Relaxed structures from a DFT study of HCl adsorbed on 4H-SiC(0001), with one H on each top Si atom

They can include metastable forms and reference structures, such as a clean host or a free molecule. Learned potentials proposed many of the starting structures, and made any amorphous part.

A slab (C48ClH25Si48), relaxed in r2SCAN+rVV10 with the first 36 atoms held:
122
Lattice="10.6518 0 0 -5.3259 9.2248 0 0 0 28" pbc="T T F"
H 0 0 5
H 5.326 0 5
H 2.663 1.537 5
H 7.989 1.537 5
H 0 3.075 5
H 5.326 3.075 5
H -2.663 4.612 5
H 2.663 4.612 5
H 0 6.15 5
H 5.326 6.15 5
H -2.663 7.687 5
H 2.663 7.687 5
C 0 0 6.098
C 5.326 0 6.098
C 2.663 1.537 6.098
C 7.989 1.537 6.098
C 0 3.075 6.098
C 5.326 3.075 6.098
C -2.663 4.612 6.098
C 2.663 4.612 6.098
C 0 6.15 6.098
C 5.326 6.15 6.098
C -2.663 7.687 6.098
C 2.663 7.687 6.098
Si 3.551 0 6.729
Si 8.877 0 6.729
Si 0.888 1.537 6.729
Si 6.213 1.537 6.729
Si -1.775 3.075 6.729
Si 3.551 3.075 6.729
Si 0.888 4.612 6.729
Si 6.213 4.612 6.729
Si -1.775 6.15 6.729
Si 3.551 6.15 6.729
Si -4.438 7.687 6.729
Si 0.888 7.687 6.729
C 3.551 0 8.617
C 8.877 0 8.617
C 0.888 1.537 8.617
C 6.214 1.537 8.617
C -1.775 3.075 8.617
C 3.551 3.075 8.617
C 0.888 4.612 8.617
C 6.214 4.612 8.617
C -1.775 6.15 8.617
C 3.551 6.15 8.617
C -4.438 7.687 8.617
C 0.888 7.687 8.617
Si 0 0 9.246
Si 5.326 0 9.246
Si 2.663 1.537 9.245
Si 7.989 1.537 9.246
Si 0 3.075 9.246
Si 5.326 3.075 9.246
Si -2.663 4.612 9.246
Si 2.663 4.612 9.246
Si 0 6.149 9.246
Si 5.326 6.15 9.246
Si -2.663 7.687 9.246
Si 2.663 7.687 9.246
C 0 0 11.129
C 5.326 0 11.129
C 2.663 1.537 11.129
C 7.989 1.537 11.129
C 0 3.075 11.129
C 5.326 3.075 11.129
C -2.663 4.612 11.13
C 2.663 4.612 11.129
C 0 6.149 11.129
C 5.326 6.15 11.129
C -2.663 7.687 11.129
C 2.663 7.687 11.13
Si 1.775 -0.001 11.762
Si 7.101 0 11.765
Si -0.888 1.537 11.764
Si 4.439 1.537 11.762
Si 1.775 3.075 11.762
Si 7.102 3.075 11.765
Si -0.888 4.612 11.765
Si 4.439 4.612 11.765
Si -3.551 6.149 11.765
Si 1.775 6.15 11.765
Si -0.887 7.687 11.764
Si 4.438 7.687 11.764
C 1.775 -0.001 13.655
C 7.101 0 13.657
C -0.888 1.538 13.655
C 4.439 1.537 13.655
C 1.775 3.075 13.655
C 7.101 3.075 13.656
C -0.887 4.612 13.657
C 4.439 4.612 13.656
C -3.551 6.15 13.656
C 1.775 6.149 13.656
C -0.887 7.687 13.655
C 4.438 7.687 13.656
Si 10.65 0 14.273
Si 2.663 1.537 14.256
Si 7.989 1.537 14.275
Si -0.001 3.074 14.273
Si 5.326 3.076 14.274
Si -2.663 4.612 14.275
Si 2.664 4.613 14.274
Si 0 6.149 14.275
Si 5.326 6.15 14.276
Si -2.662 7.686 14.273
Si 2.663 7.687 14.275
Si 0 9.223 14.273
H 0 0.003 15.762
H 5.32 0.001 15.764
H 2.668 1.545 15.754
H 7.99 1.538 15.764
H 0.004 3.07 15.764
H 5.324 3.073 15.764
H -2.663 4.612 15.765
H 2.662 4.609 15.764
H 0 6.151 15.764
H 5.327 6.151 15.765
H -2.661 7.69 15.763
H 2.663 7.687 15.765
H 2.102 0.647 17.378
Cl 1.736 0.071 18.466

A slab (C48ClH25Si48), relaxed in r2SCAN+rVV10 with the first 36 atoms held:
122
Lattice="10.6518 0 0 -5.3259 9.2248 0 0 0 28" pbc="T T F"
H 0 0 5
H 5.326 0 5
H 2.663 1.537 5
H 7.989 1.537 5
H 0 3.075 5
H 5.326 3.075 5
H -2.663 4.612 5
H 2.663 4.612 5
H 0 6.15 5
H 5.326 6.15 5
H -2.663 7.687 5
H 2.663 7.687 5
C 0 0 6.098
C 5.326 0 6.098
C 2.663 1.537 6.098
C 7.989 1.537 6.098
C 0 3.075 6.098
C 5.326 3.075 6.098
C -2.663 4.612 6.098
C 2.663 4.612 6.098
C 0 6.15 6.098
C 5.326 6.15 6.098
C -2.663 7.687 6.098
C 2.663 7.687 6.098
Si 3.551 0 6.729
Si 8.877 0 6.729
Si 0.888 1.537 6.729
Si 6.213 1.537 6.729
Si -1.775 3.075 6.729
Si 3.551 3.075 6.729
Si 0.888 4.612 6.729
Si 6.213 4.612 6.729
Si -1.775 6.15 6.729
Si 3.551 6.15 6.729
Si -4.438 7.687 6.729
Si 0.888 7.687 6.729
C 3.551 0 8.617
C 8.877 0 8.617
C 0.888 1.537 8.617
C 6.214 1.538 8.617
C -1.775 3.075 8.617
C 3.551 3.075 8.617
C 0.888 4.612 8.617
C 6.213 4.612 8.617
C -1.775 6.15 8.617
C 3.551 6.15 8.617
C -4.438 7.687 8.617
C 0.888 7.687 8.617
Si 0 0 9.246
Si 5.326 0 9.246
Si 2.663 1.538 9.246
Si 7.989 1.538 9.246
Si 0 3.075 9.246
Si 5.326 3.075 9.246
Si -2.663 4.612 9.245
Si 2.663 4.612 9.246
Si 0 6.15 9.245
Si 5.326 6.15 9.246
Si -2.663 7.687 9.246
Si 2.663 7.687 9.246
C 0 0 11.13
C 5.326 0 11.129
C 2.663 1.538 11.129
C 7.989 1.538 11.129
C 0 3.075 11.129
C 5.326 3.075 11.13
C -2.663 4.612 11.129
C 2.663 4.612 11.129
C 0 6.15 11.129
C 5.326 6.15 11.129
C -2.663 7.688 11.129
C 2.663 7.688 11.129
Si 1.775 0 11.764
Si 7.101 0 11.764
Si -0.888 1.537 11.765
Si 4.438 1.538 11.765
Si 1.776 3.075 11.764
Si 7.101 3.075 11.764
Si -0.888 4.612 11.762
Si 4.439 4.612 11.765
Si 1.776 6.15 11.762
Si -3.551 6.15 11.764
Si -0.888 7.688 11.762
Si 4.439 7.687 11.765
C 1.775 0 13.656
C 7.101 0 13.656
C -0.888 1.538 13.657
C 4.438 1.537 13.657
C 1.775 3.075 13.656
C 7.101 3.075 13.656
C -0.888 4.612 13.654
C 4.438 4.613 13.657
C -3.551 6.15 13.655
C 1.776 6.15 13.655
C -0.888 7.688 13.654
C 4.438 7.687 13.657
Si 0 0 14.275
Si 5.326 0 14.274
Si 2.663 1.537 14.275
Si 7.989 1.538 14.275
Si 0 3.075 14.273
Si 5.326 3.075 14.275
Si -2.664 4.613 14.273
Si 2.664 4.612 14.274
Si 0 6.15 14.256
Si 5.326 6.15 14.276
Si -2.664 7.688 14.273
Si 2.664 7.688 14.274
H 0.001 0 15.765
H 2.662 1.537 15.765
H 7.989 1.538 15.765
H -0.002 3.081 15.764
H 5.327 3.075 15.765
H -2.659 4.615 15.763
H 2.66 4.614 15.764
H 0.007 6.151 15.753
H 5.328 6.15 15.765
H -2.66 7.687 15.762
H 2.66 7.686 15.764
H -0.002 9.219 15.764
H -1.021 6.166 17.391
Cl -1.687 6.192 18.488

A slab (C48ClH25Si48), relaxed in r2SCAN+rVV10 with the first 36 atoms held:
122
Lattice="10.6518 0 0 -5.3259 9.2248 0 0 0 28" pbc="T T F"
H 0 0 5
H 5.326 0 5
H 2.663 1.537 5
H 7.989 1.537 5
H 0 3.075 5
H 5.326 3.075 5
H -2.663 4.612 5
H 2.663 4.612 5
H 0 6.15 5
H 5.326 6.15 5
H -2.663 7.687 5
H 2.663 7.687 5
C 0 0 6.098
C 5.326 0 6.098
C 2.663 1.537 6.098
C 7.989 1.537 6.098
C 0 3.075 6.098
C 5.326 3.075 6.098
C -2.663 4.612 6.098
C 2.663 4.612 6.098
C 0 6.15 6.098
C 5.326 6.15 6.098
C -2.663 7.687 6.098
C 2.663 7.687 6.098
Si 3.551 0 6.729
Si 8.877 0 6.729
Si 0.888 1.537 6.729
Si 6.213 1.537 6.729
Si -1.775 3.075 6.729
Si 3.551 3.075 6.729
Si 0.888 4.612 6.729
Si 6.213 4.612 6.729
Si -1.775 6.15 6.729
Si 3.551 6.15 6.729
Si -4.438 7.687 6.729
Si 0.888 7.687 6.729
C 3.551 0 8.617
C 8.877 0 8.617
C 0.888 1.537 8.617
C 6.214 1.537 8.617
C -1.775 3.075 8.617
C 3.551 3.075 8.617
C 0.888 4.612 8.617
C 6.214 4.612 8.617
C -1.775 6.15 8.617
C 3.551 6.15 8.617
C -4.438 7.687 8.617
C 0.888 7.687 8.617
Si 0 0 9.246
Si 5.326 0 9.246
Si 2.663 1.537 9.246
Si 7.989 1.538 9.245
Si 0 3.075 9.246
Si 5.326 3.075 9.246
Si -2.663 4.612 9.246
Si 2.663 4.612 9.246
Si 0 6.15 9.246
Si 5.326 6.15 9.246
Si -2.663 7.687 9.246
Si 2.663 7.687 9.245
C 0 0 11.129
C 5.326 0 11.129
C 2.663 1.537 11.129
C 7.989 1.538 11.129
C 0 3.075 11.129
C 5.326 3.075 11.129
C -2.663 4.612 11.129
C 2.663 4.612 11.13
C 0 6.15 11.13
C 5.326 6.149 11.13
C -2.663 7.687 11.13
C 2.663 7.687 11.129
Si 1.776 0 11.765
Si 7.101 -0.001 11.761
Si -0.887 1.537 11.763
Si 4.438 1.538 11.764
Si 1.776 3.075 11.765
Si 7.101 3.075 11.763
Si -0.887 4.612 11.765
Si 4.438 4.612 11.765
Si -3.55 6.15 11.765
Si 1.775 6.149 11.764
Si -0.888 7.687 11.764
Si 4.439 7.687 11.764
C 1.775 0 13.657
C 7.101 0 13.654
C -0.887 1.537 13.655
C 4.438 1.538 13.655
C 1.775 3.075 13.657
C 7.101 3.075 13.655
C -0.887 4.613 13.657
C 4.439 4.612 13.657
C -3.55 6.15 13.657
C 1.776 6.15 13.656
C -0.888 7.687 13.656
C 4.439 7.687 13.655
Si 5.325 0 14.27
Si 2.663 1.538 14.275
Si 7.989 1.537 14.259
Si 0 3.076 14.274
Si 5.325 3.074 14.274
Si -2.662 4.613 14.274
Si 2.663 4.612 14.275
Si 5.326 6.149 14.275
Si 0.001 6.15 14.276
Si -2.663 7.687 14.275
Si 2.664 7.686 14.27
Si -5.326 9.224 14.274
H 5.331 0.003 15.761
H 10.646 0 15.764
H 2.664 1.538 15.765
H 7.99 1.541 15.755
H -0.002 3.073 15.764
H 5.33 3.07 15.764
H 2.663 4.613 15.765
H 7.988 4.609 15.764
H 0.002 6.152 15.765
H 5.326 6.15 15.765
H -2.662 7.687 15.765
H 2.663 7.693 15.761
H 7.342 0.419 17.314
Cl 7.104 0.017 18.509

A slab (C48ClH25Si48), relaxed in r2SCAN+rVV10 with the first 36 atoms held:
122
Lattice="10.6518 0 0 -5.3259 9.2248 0 0 0 28" pbc="T T F"
H 0 0 5
H 5.326 0 5
H 2.663 1.537 5
H 7.989 1.537 5
H 0 3.075 5
H 5.326 3.075 5
H -2.663 4.612 5
H 2.663 4.612 5
H 0 6.15 5
H 5.326 6.15 5
H -2.663 7.687 5
H 2.663 7.687 5
C 0 0 6.098
C 5.326 0 6.098
C 2.663 1.537 6.098
C 7.989 1.537 6.098
C 0 3.075 6.098
C 5.326 3.075 6.098
C -2.663 4.612 6.098
C 2.663 4.612 6.098
C 0 6.15 6.098
C 5.326 6.15 6.098
C -2.663 7.687 6.098
C 2.663 7.687 6.098
Si 3.551 0 6.729
Si 8.877 0 6.729
Si 0.888 1.537 6.729
Si 6.213 1.537 6.729
Si -1.775 3.075 6.729
Si 3.551 3.075 6.729
Si 0.888 4.612 6.729
Si 6.213 4.612 6.729
Si -1.775 6.15 6.729
Si 3.551 6.15 6.729
Si -4.438 7.687 6.729
Si 0.888 7.687 6.729
C 3.551 0 8.617
C 8.877 0 8.617
C 0.888 1.537 8.617
C 6.214 1.537 8.617
C -1.775 3.075 8.617
C 3.551 3.075 8.617
C 0.888 4.612 8.617
C 6.214 4.612 8.617
C -1.775 6.15 8.617
C 3.551 6.15 8.617
C -4.438 7.687 8.617
C 0.888 7.687 8.617
Si 0 0 9.246
Si 5.326 0 9.246
Si 2.663 1.537 9.246
Si 7.989 1.537 9.246
Si 0 3.075 9.246
Si 5.326 3.075 9.246
Si -2.663 4.612 9.246
Si 2.663 4.612 9.246
Si 0 6.15 9.245
Si 5.326 6.15 9.246
Si -2.663 7.687 9.246
Si 2.663 7.687 9.246
C 0 0 11.13
C 5.326 0 11.129
C 2.663 1.537 11.129
C 7.989 1.537 11.129
C 0 3.075 11.129
C 5.326 3.075 11.13
C -2.663 4.612 11.129
C 2.664 4.612 11.129
C 0 6.15 11.129
C 5.326 6.15 11.129
C -2.663 7.687 11.129
C 2.663 7.688 11.129
Si 1.776 0 11.765
Si 7.102 0 11.765
Si -0.887 1.537 11.764
Si 4.439 1.538 11.765
Si 1.776 3.075 11.764
Si 7.101 3.075 11.765
Si -0.888 4.612 11.762
Si 4.439 4.612 11.765
Si -3.551 6.15 11.764
Si 1.777 6.15 11.762
Si -0.888 7.688 11.762
Si 4.439 7.687 11.765
C 1.776 0 13.657
C 7.102 0 13.656
C -0.887 1.537 13.656
C 4.439 1.537 13.656
C 1.776 3.075 13.655
C 7.101 3.075 13.656
C -0.887 4.612 13.655
C 4.438 4.612 13.657
C 1.776 6.15 13.655
C -3.551 6.15 13.655
C -0.888 7.688 13.655
C 4.438 7.687 13.656
Si 0 0 14.275
Si 5.327 0.001 14.274
Si 2.664 1.537 14.275
Si 7.99 1.538 14.276
Si 0.001 3.074 14.273
Si 5.326 3.075 14.275
Si 2.663 4.611 14.273
Si 7.988 4.613 14.273
Si 5.326 6.15 14.275
Si 0.001 6.15 14.256
Si -2.664 7.687 14.273
Si 2.664 7.688 14.274
H 0 0 15.765
H 2.663 1.539 15.764
H 7.99 1.539 15.765
H 0.003 3.077 15.762
H 5.327 3.075 15.765
H -2.661 4.615 15.763
H 2.657 4.613 15.764
H 0.005 6.158 15.753
H 5.327 6.15 15.764
H -2.659 7.683 15.764
H 2.661 7.685 15.764
H 0 9.222 15.764
H -0.504 5.256 17.37
Cl -0.835 4.67 18.464
